Relaxed structures from a DFT study of Hf on Zn's site in ZnO (P63mc)

They can include metastable forms and reference structures, such as a clean host or a free molecule. Learned potentials proposed many of the starting structures, and made any amorphous part.

A periodic cell (HfO70Zn69, charge +2), relaxed in HSE06:
140
Lattice="0 11.2562 -5.221 8.1234 -8.4421 -5.221 -8.1234 -8.4421 -5.221" pbc="T T T"
O 0.003 -3.779 -13.695
O -0.004 -9.384 -13.632
Zn 0.005 -7.486 -13.072
Zn -1.626 -4.705 -13.061
Zn 1.643 -4.706 -13.062
Zn -3.328 -1.961 -13.048
Zn 0.077 -1.961 -13.048
Zn 3.271 -1.883 -13.047
O -1.625 0.938 -11.174
O 0.019 -13.147 -11.065
O 1.648 -10.324 -11.065
O -3.257 -7.479 -11.071
O 0.006 -7.478 -11.071
O 3.256 -7.502 -11.068
O -1.626 -4.676 -11.077
O 1.628 -4.676 -11.08
O -3.246 -1.866 -11.087
O -0.005 -1.866 -11.087
O 3.25 -1.867 -11.062
O -4.857 0.935 -11.082
O 1.607 0.935 -11.082
O 4.868 0.928 -11.058
O -1.625 -10.316 -10.923
Zn -1.626 -12.266 -10.562
Zn 0.062 -9.342 -10.56
Zn 0.008 -15.038 -10.463
Zn 1.645 -12.203 -10.455
Zn -1.626 -6.546 -10.461
Zn 1.647 -6.544 -10.458
Zn 6.498 1.869 -10.45
Zn -3.256 -3.76 -10.446
Zn 0.005 -3.76 -10.446
Zn 3.253 -3.746 -10.446
Zn -1.625 -1.012 -10.403
Zn -4.881 -0.943 -10.435
Zn 1.63 -0.944 -10.435
Zn 4.877 -0.942 -10.416
Zn -6.505 1.871 -10.444
Zn -3.311 1.916 -10.396
Zn 0.061 1.916 -10.395
Zn 3.254 1.871 -10.444
O -1.625 -12.209 -8.462
O 1.619 -12.191 -8.46
O -3.261 -9.373 -8.461
O 0.01 -9.373 -8.461
O 3.27 -9.371 -8.464
O -4.892 -6.553 -8.471
O -1.626 -6.577 -8.467
O 1.641 -6.553 -8.471
O 4.877 -6.564 -8.454
O -0.004 -3.75 -8.468
O -6.497 -3.746 -8.459
O -3.247 -3.75 -8.468
O 3.246 -3.746 -8.459
O -4.861 -0.936 -8.46
O -1.625 -0.927 -8.465
O 1.611 -0.936 -8.46
O -6.484 1.868 -8.464
O -3.238 1.879 -8.457
O -0.012 1.879 -8.456
O 3.233 1.867 -8.464
O 6.498 1.871 -8.462
O -4.866 4.689 -8.457
O -1.626 4.693 -8.45
O 1.615 4.689 -8.457
O 4.869 4.664 -8.474
O 6.498 -3.74 -8.405
O 4.877 -0.942 -8.411
Hf -1.625 -10.319 -7.923
Zn 4.867 0.956 -7.85
Zn -4.983 -10.344 -7.821
Zn 1.732 -10.344 -7.821
Zn 4.893 -10.325 -7.823
Zn 3.261 -7.496 -7.834
Zn -3.282 -7.396 -7.82
Zn 0.032 -7.396 -7.82
Zn -4.876 -4.672 -7.835
Zn -1.625 -4.674 -7.835
Zn 1.625 -4.672 -7.835
Zn 4.858 -4.696 -7.847
Zn -6.479 -1.878 -7.844
Zn -3.247 -1.881 -7.824
Zn -0.004 -1.881 -7.824
Zn 3.228 -1.878 -7.844
Zn 6.498 -1.871 -7.801
Zn -4.867 0.933 -7.824
Zn -1.625 0.938 -7.806
Zn 1.616 0.933 -7.824
Zn 3.23 3.736 -7.841
Zn -3.242 3.761 -7.808
Zn -0.009 3.761 -7.808
Zn -1.626 6.567 -7.809
Zn 1.602 6.559 -7.825
O -6.481 -7.515 -5.851
O -3.239 -7.512 -5.86
O -0.012 -7.512 -5.86
O 3.23 -7.515 -5.851
O 6.498 -7.511 -5.85
O -4.862 -4.695 -5.851
O -1.625 -4.699 -5.857
O 1.611 -4.695 -5.851
O 3.245 3.766 -5.859
O 4.853 -4.705 -5.844
O -3.24 -1.883 -5.849
O -0.011 -1.883 -5.849
O 3.224 -1.882 -5.844
O -1.625 0.935 -5.838
O 1.617 0.941 -5.847
O -3.243 3.757 -5.83
O -0.008 3.757 -5.829
O -1.625 6.566 -5.82
O 1.623 6.576 -5.841
O 0.004 9.37 -5.837
Zn 4.81 -0.9 -5.338
Zn -4.875 -6.56 -5.215
Zn -1.626 -6.553 -5.201
Zn 1.624 -6.56 -5.215
Zn 4.865 -6.596 -5.243
Zn -3.24 -3.754 -5.216
Zn -0.011 -3.754 -5.216
Zn 3.227 -3.761 -5.234
Zn -4.844 -0.931 -5.23
Zn -1.625 -0.94 -5.213
Zn 1.593 -0.931 -5.23
Zn -3.244 1.879 -5.216
Zn -0.007 1.879 -5.216
Zn 3.226 1.898 -5.237
Zn -1.626 4.696 -5.189
Zn 1.62 4.696 -5.225
Zn -0.005 7.5 -5.195
O -3.246 -3.753 -3.232
O -0.005 -3.753 -3.232
O 3.254 -3.749 -3.239
O -1.625 -0.937 -3.231
O 1.603 -0.929 -3.243
O -0.004 1.879 -3.233
Zn -0.02 -1.883 -2.602
Zn -1.625 0.937 -2.616
Zn 1.611 0.946 -2.613
Zn 0.015 3.747 -2.625

A periodic cell (HfO70Zn69, charge +2), relaxed in HSE06:
140
Lattice="0 11.2562 -5.221 8.1234 -8.4421 -5.221 -8.1234 -8.4421 -5.221" pbc="T T T"
O 0.013 -9.372 -13.661
O 0.007 -3.785 -13.698
Zn 0.006 -7.476 -13.066
Zn -1.625 -4.702 -13.061
Zn 1.639 -4.707 -13.058
Zn 3.261 -1.885 -13.061
Zn -3.327 -1.969 -13.025
Zn 0.077 -1.969 -13.024
O -1.625 0.937 -11.289
O 0.013 -13.139 -11.075
O 1.636 -10.323 -11.071
O -3.251 -7.488 -11.072
O 0.001 -7.488 -11.072
O 3.251 -7.505 -11.083
O -1.625 -4.686 -11.077
O 1.622 -4.681 -11.077
O -3.251 -1.878 -11.067
O 0.002 -1.878 -11.067
O 3.24 -1.875 -11.075
O -4.871 0.93 -11.066
O 1.621 0.93 -11.066
O 4.868 0.949 -11.073
Zn 0.009 -15.034 -10.462
Zn -1.625 -12.296 -10.513
Zn 0.088 -9.326 -10.508
Zn 1.646 -6.547 -10.457
Zn 3.249 -3.753 -10.456
Zn -1.625 -0.962 -10.462
Zn 4.839 -0.915 -10.476
Zn -3.267 1.889 -10.462
Zn 0.017 1.889 -10.462
Zn 6.498 1.881 -10.455
Zn 1.639 -12.201 -10.448
O -1.625 -10.318 -10.378
Zn -1.625 -6.548 -10.446
Zn -3.249 -3.763 -10.436
Zn -0.001 -3.763 -10.436
Zn -4.874 -0.945 -10.431
Zn 1.624 -0.945 -10.431
Zn -6.498 1.885 -10.441
Zn 3.248 1.885 -10.441
O 1.613 -12.19 -8.458
O 3.274 -9.37 -8.477
O -1.625 -6.577 -8.458
O 4.877 -6.564 -8.468
O -4.895 -6.542 -8.471
O 1.645 -6.542 -8.471
O -3.245 -3.754 -8.459
O -0.004 -3.754 -8.459
O -6.502 -3.744 -8.468
O 3.252 -3.744 -8.468
O -4.864 -0.94 -8.456
O -1.625 -0.922 -8.5
O 1.614 -0.939 -8.456
O -6.486 1.867 -8.463
O -3.234 1.87 -8.499
O -0.016 1.871 -8.499
O 3.237 1.867 -8.463
O 6.498 1.868 -8.467
O -4.874 4.688 -8.459
O 1.624 4.689 -8.459
O 4.867 4.657 -8.477
O -1.625 -12.284 -8.399
O -3.325 -9.333 -8.394
O 0.075 -9.333 -8.395
O 6.498 -3.764 -8.445
O 4.86 -0.93 -8.44
O -1.625 4.698 -8.431
Zn 6.498 -1.875 -8.21
Hf -1.625 -10.319 -8.123
Zn 4.851 -4.704 -7.85
Zn -4.99 -10.342 -7.803
Zn 1.74 -10.342 -7.803
Zn 4.894 -10.313 -7.841
Zn 3.259 -7.498 -7.843
Zn -3.286 -7.388 -7.796
Zn 0.037 -7.388 -7.796
Zn -4.878 -4.667 -7.832
Zn -1.625 -4.677 -7.824
Zn 1.628 -4.667 -7.832
Zn -6.472 -1.883 -7.842
Zn -3.235 -1.876 -7.841
Zn -0.015 -1.876 -7.841
Zn 3.222 -1.883 -7.843
Zn -4.857 0.937 -7.845
Zn -1.625 0.937 -7.832
Zn 1.608 0.937 -7.845
Zn 4.868 0.966 -7.845
Zn -3.251 3.743 -7.844
Zn 0.001 3.743 -7.844
Zn 3.234 3.735 -7.837
Zn -1.625 6.569 -7.799
Zn 1.613 6.557 -7.84
O -6.485 -7.507 -5.86
O 3.235 -7.507 -5.86
O 6.498 -7.501 -5.858
O 4.861 -4.697 -5.855
O -3.239 -1.883 -5.86
O -0.01 -1.883 -5.86
O -1.625 0.936 -5.86
O 1.623 0.938 -5.862
O -3.257 3.742 -5.857
O 0.007 3.742 -5.857
O 3.251 3.761 -5.856
O 1.634 6.568 -5.854
O 0.005 9.391 -5.852
O -3.24 -7.497 -5.837
O -0.01 -7.497 -5.837
O -4.868 -4.688 -5.846
O -1.625 -4.694 -5.845
O 1.618 -4.687 -5.846
O 3.238 -1.881 -5.85
O -1.625 6.568 -5.778
Zn 4.786 -0.884 -5.287
Zn -1.625 4.646 -5.262
Zn 0.035 7.527 -5.254
Zn -4.878 -6.558 -5.217
Zn 1.628 -6.558 -5.217
Zn 4.865 -6.592 -5.241
Zn -1.625 -6.548 -5.188
Zn -3.241 -3.751 -5.215
Zn -0.009 -3.751 -5.215
Zn 3.235 -3.759 -5.227
Zn -4.844 -0.933 -5.242
Zn -1.625 -0.938 -5.23
Zn 1.594 -0.933 -5.243
Zn -3.248 1.867 -5.23
Zn -0.002 1.867 -5.229
Zn 3.227 1.895 -5.235
Zn 1.625 4.689 -5.235
O 1.599 -0.928 -3.256
O -3.244 -3.752 -3.222
O -0.006 -3.752 -3.222
O 3.26 -3.748 -3.238
O -1.625 -0.93 -3.247
O -0.004 1.878 -3.247
Zn -0.02 -1.871 -2.619
Zn -1.625 0.94 -2.623
Zn 1.615 0.944 -2.622
Zn 0.023 3.738 -2.629

A periodic cell (HfO70Zn69, charge +2), relaxed in DD-r2SCAN (23.1% exact exchange):
140
Lattice="0 11.1744 -5.1763 8.0644 -8.3808 -5.1763 -8.0644 -8.3808 -5.1763" pbc="T T T"
O 0.005 -3.757 -13.586
O -0.006 -9.318 -13.507
Zn 0.007 -7.43 -12.967
Zn -1.613 -4.672 -12.958
Zn 1.633 -4.673 -12.958
Zn -3.302 -1.951 -12.946
Zn 0.075 -1.951 -12.946
Zn 3.247 -1.869 -12.94
O -1.613 0.931 -11.102
O 0.025 -13.055 -10.975
O 1.642 -10.251 -10.975
O -3.234 -7.419 -10.982
O 0.007 -7.419 -10.982
O 3.234 -7.447 -10.979
O -1.613 -4.639 -10.99
O 1.617 -4.639 -10.992
O -3.221 -1.851 -11
O -0.005 -1.851 -11
O 3.229 -1.851 -10.97
O -4.818 0.928 -10.994
O 1.592 0.927 -10.993
O 4.832 0.919 -10.963
O -1.613 -10.241 -10.795
Zn -1.613 -12.19 -10.478
Zn 0.074 -9.268 -10.476
Zn 0.011 -14.933 -10.383
Zn 1.638 -12.117 -10.371
Zn -1.613 -6.495 -10.379
Zn 1.638 -6.493 -10.377
Zn -3.232 -3.729 -10.365
Zn 0.005 -3.729 -10.365
Zn 3.23 -3.718 -10.363
Zn -4.843 -0.936 -10.354
Zn 1.617 -0.937 -10.354
Zn -6.452 1.855 -10.362
Zn 3.226 1.855 -10.362
Zn 6.451 1.854 -10.368
Zn -1.613 -0.995 -10.328
Zn 4.843 -0.936 -10.323
Zn -3.277 1.897 -10.318
Zn 0.051 1.897 -10.318
O -1.613 -12.137 -8.4
O 1.607 -12.103 -8.392
O -3.252 -9.297 -8.399
O 0.026 -9.297 -8.399
O 3.252 -9.303 -8.397
O -4.86 -6.503 -8.406
O -1.613 -6.533 -8.401
O 1.634 -6.503 -8.406
O 4.843 -6.515 -8.386
O -6.448 -3.718 -8.392
O -3.222 -3.723 -8.402
O -0.005 -3.723 -8.402
O 3.222 -3.718 -8.392
O -4.823 -0.929 -8.394
O -1.613 -0.918 -8.402
O 1.597 -0.929 -8.394
O -6.433 1.852 -8.397
O -3.211 1.866 -8.391
O -0.015 1.866 -8.391
O 3.207 1.852 -8.397
O 6.451 1.855 -8.395
O 4.833 4.624 -8.41
O -4.828 4.656 -8.388
O -1.613 4.66 -8.382
O 1.602 4.656 -8.388
O 6.451 -3.708 -8.325
O 4.844 -0.937 -8.331
Hf -1.613 -10.244 -7.895
Zn -4.948 -10.266 -7.764
Zn 1.722 -10.266 -7.764
Zn 4.858 -10.252 -7.759
Zn 3.238 -7.442 -7.774
Zn -3.261 -7.343 -7.762
Zn 0.035 -7.343 -7.762
Zn 4.82 -4.662 -7.785
Zn -4.839 -4.637 -7.775
Zn -1.613 -4.644 -7.777
Zn 1.613 -4.637 -7.775
Zn -6.427 -1.865 -7.783
Zn -3.22 -1.868 -7.766
Zn -0.006 -1.868 -7.766
Zn 3.201 -1.865 -7.783
Zn -4.827 0.926 -7.765
Zn 1.601 0.926 -7.765
Zn 4.831 0.951 -7.79
Zn 3.205 3.708 -7.782
Zn 1.591 6.512 -7.764
Zn 6.451 -1.857 -7.717
Zn -1.613 0.93 -7.742
Zn -3.216 3.733 -7.746
Zn -0.01 3.733 -7.746
Zn -1.613 6.519 -7.743
O -6.429 -7.463 -5.807
O -3.213 -7.46 -5.816
O -0.013 -7.459 -5.816
O 3.203 -7.463 -5.807
O 6.451 -7.458 -5.806
O -4.823 -4.664 -5.806
O -1.613 -4.667 -5.813
O 1.596 -4.664 -5.806
O 4.814 -4.674 -5.799
O -3.213 -1.872 -5.806
O -0.013 -1.872 -5.806
O 3.196 -1.87 -5.799
O -1.613 0.927 -5.79
O 1.604 0.934 -5.803
O -3.217 3.731 -5.781
O -0.009 3.731 -5.781
O 3.221 3.742 -5.815
O -1.613 6.518 -5.769
O 1.61 6.53 -5.794
O 0.006 9.299 -5.787
Zn 4.765 -0.887 -5.3
Zn 4.827 -6.553 -5.207
Zn -4.835 -6.515 -5.177
Zn -1.613 -6.507 -5.163
Zn 1.608 -6.515 -5.177
Zn -3.214 -3.728 -5.177
Zn -0.013 -3.728 -5.177
Zn 3.2 -3.736 -5.195
Zn -4.803 -0.925 -5.192
Zn -1.613 -0.935 -5.172
Zn 1.577 -0.925 -5.193
Zn -3.22 1.866 -5.177
Zn -0.007 1.866 -5.177
Zn 3.201 1.888 -5.201
Zn 1.608 4.663 -5.187
Zn -1.613 4.663 -5.141
Zn -0.005 7.444 -5.147
O -3.221 -3.726 -3.208
O -0.005 -3.726 -3.208
O 3.231 -3.722 -3.216
O -1.613 -0.932 -3.206
O 1.587 -0.922 -3.221
O -0.004 1.866 -3.21
Zn -0.02 -1.871 -2.582
Zn -1.613 0.929 -2.601
Zn 1.6 0.939 -2.598
Zn 0.018 3.719 -2.609

A periodic cell (HfO70Zn69, charge +2), relaxed in r2SCAN:
140
Lattice="0 11.2083 -5.2113 8.0889 -8.4062 -5.2113 -8.0889 -8.4062 -5.2113" pbc="T T T"
O 0.004 -3.766 -13.681
O -0.004 -9.346 -13.61
Zn 0.007 -7.454 -13.051
Zn -1.618 -4.686 -13.042
Zn 1.637 -4.686 -13.043
Zn -3.312 -1.955 -13.031
Zn 0.075 -1.955 -13.03
Zn 3.256 -1.874 -13.025
O -1.618 0.934 -11.158
O 0.024 -13.094 -11.052
O 1.646 -10.282 -11.052
O 3.244 -7.469 -11.055
O -3.243 -7.443 -11.058
O 0.007 -7.443 -11.059
O -1.618 -4.653 -11.067
O 1.622 -4.653 -11.069
O -3.231 -1.855 -11.076
O -0.005 -1.856 -11.076
O -4.833 0.93 -11.07
O 1.597 0.93 -11.07
O 3.238 -1.858 -11.049
O 4.847 0.922 -11.043
O -1.618 -10.273 -10.9
Zn -1.618 -12.221 -10.545
Zn 0.068 -9.299 -10.543
Zn 0.01 -14.978 -10.45
Zn 1.643 -12.154 -10.439
Zn -1.618 -6.514 -10.446
Zn 1.641 -6.514 -10.445
Zn -3.242 -3.74 -10.433
Zn 0.005 -3.74 -10.433
Zn 3.24 -3.729 -10.43
Zn -1.618 -1.002 -10.388
Zn -4.859 -0.94 -10.42
Zn 1.623 -0.94 -10.42
Zn 4.858 -0.939 -10.394
Zn -6.473 1.861 -10.429
Zn -3.291 1.904 -10.38
Zn 0.055 1.904 -10.379
Zn 3.237 1.86 -10.429
Zn 6.471 1.859 -10.435
O -1.618 -12.168 -8.459
O 1.613 -12.14 -8.453
O -3.256 -9.329 -8.458
O 0.021 -9.328 -8.458
O 3.259 -9.33 -8.458
O -1.618 -6.551 -8.462
O -4.873 -6.524 -8.466
O 1.638 -6.524 -8.466
O -6.467 -3.73 -8.451
O -3.232 -3.734 -8.462
O -0.004 -3.735 -8.462
O 3.232 -3.73 -8.452
O -4.838 -0.932 -8.453
O -1.618 -0.921 -8.456
O 1.602 -0.932 -8.453
O -6.454 1.859 -8.456
O 3.218 1.858 -8.457
O 6.471 1.861 -8.455
O 4.849 4.64 -8.47
O 4.857 -6.535 -8.446
O 6.471 -3.721 -8.392
O 4.858 -0.939 -8.398
O -3.222 1.872 -8.446
O -0.013 1.872 -8.446
O -4.843 4.67 -8.449
O -1.618 4.674 -8.442
O 1.607 4.67 -8.449
Hf -1.618 -10.276 -7.92
Zn -4.962 -10.299 -7.813
Zn 1.725 -10.298 -7.813
Zn 4.872 -10.283 -7.81
Zn 3.248 -7.464 -7.823
Zn -3.269 -7.366 -7.812
Zn 0.034 -7.366 -7.812
Zn -4.853 -4.652 -7.825
Zn -1.618 -4.658 -7.826
Zn 1.617 -4.652 -7.825
Zn 4.837 -4.675 -7.835
Zn -6.449 -1.87 -7.832
Zn -3.231 -1.874 -7.814
Zn -0.005 -1.874 -7.814
Zn 3.213 -1.87 -7.833
Zn 6.471 -1.862 -7.772
Zn -4.843 0.929 -7.814
Zn -1.618 0.934 -7.792
Zn 1.608 0.929 -7.813
Zn 4.846 0.952 -7.84
Zn -3.227 3.746 -7.796
Zn -0.009 3.746 -7.795
Zn 3.216 3.72 -7.832
Zn -1.618 6.539 -7.795
Zn 1.597 6.532 -7.814
O -3.223 -7.483 -5.858
O -0.014 -7.483 -5.858
O -1.618 -4.681 -5.856
O 3.231 3.753 -5.858
O -6.45 -7.485 -5.849
O 3.213 -7.485 -5.849
O 6.471 -7.481 -5.848
O -4.837 -4.678 -5.849
O 1.601 -4.678 -5.849
O 4.829 -4.688 -5.841
O -3.224 -1.877 -5.847
O -0.012 -1.877 -5.847
O 3.207 -1.876 -5.841
O -1.618 0.93 -5.832
O 1.609 0.937 -5.844
O -3.227 3.742 -5.825
O -0.008 3.742 -5.824
O -1.618 6.538 -5.816
O 1.615 6.549 -5.838
O 0.006 9.328 -5.832
Zn 4.785 -0.893 -5.331
Zn 4.843 -6.572 -5.239
Zn -4.85 -6.535 -5.21
Zn -1.618 -6.526 -5.195
Zn 1.613 -6.535 -5.21
Zn -3.224 -3.74 -5.21
Zn -0.012 -3.74 -5.21
Zn 3.21 -3.748 -5.228
Zn -4.82 -0.927 -5.225
Zn -1.618 -0.937 -5.205
Zn 1.584 -0.927 -5.225
Zn -3.23 1.872 -5.209
Zn -0.006 1.872 -5.209
Zn 3.211 1.893 -5.233
Zn -1.618 4.677 -5.176
Zn 1.613 4.677 -5.219
Zn -0.005 7.467 -5.183
O -3.231 -3.738 -3.234
O -0.005 -3.737 -3.235
O 3.24 -3.734 -3.242
O -1.618 -0.934 -3.232
O 1.594 -0.924 -3.246
O -0.004 1.871 -3.234
Zn -0.019 -1.877 -2.599
Zn -1.618 0.932 -2.615
Zn 1.605 0.942 -2.612
Zn 0.017 3.732 -2.623
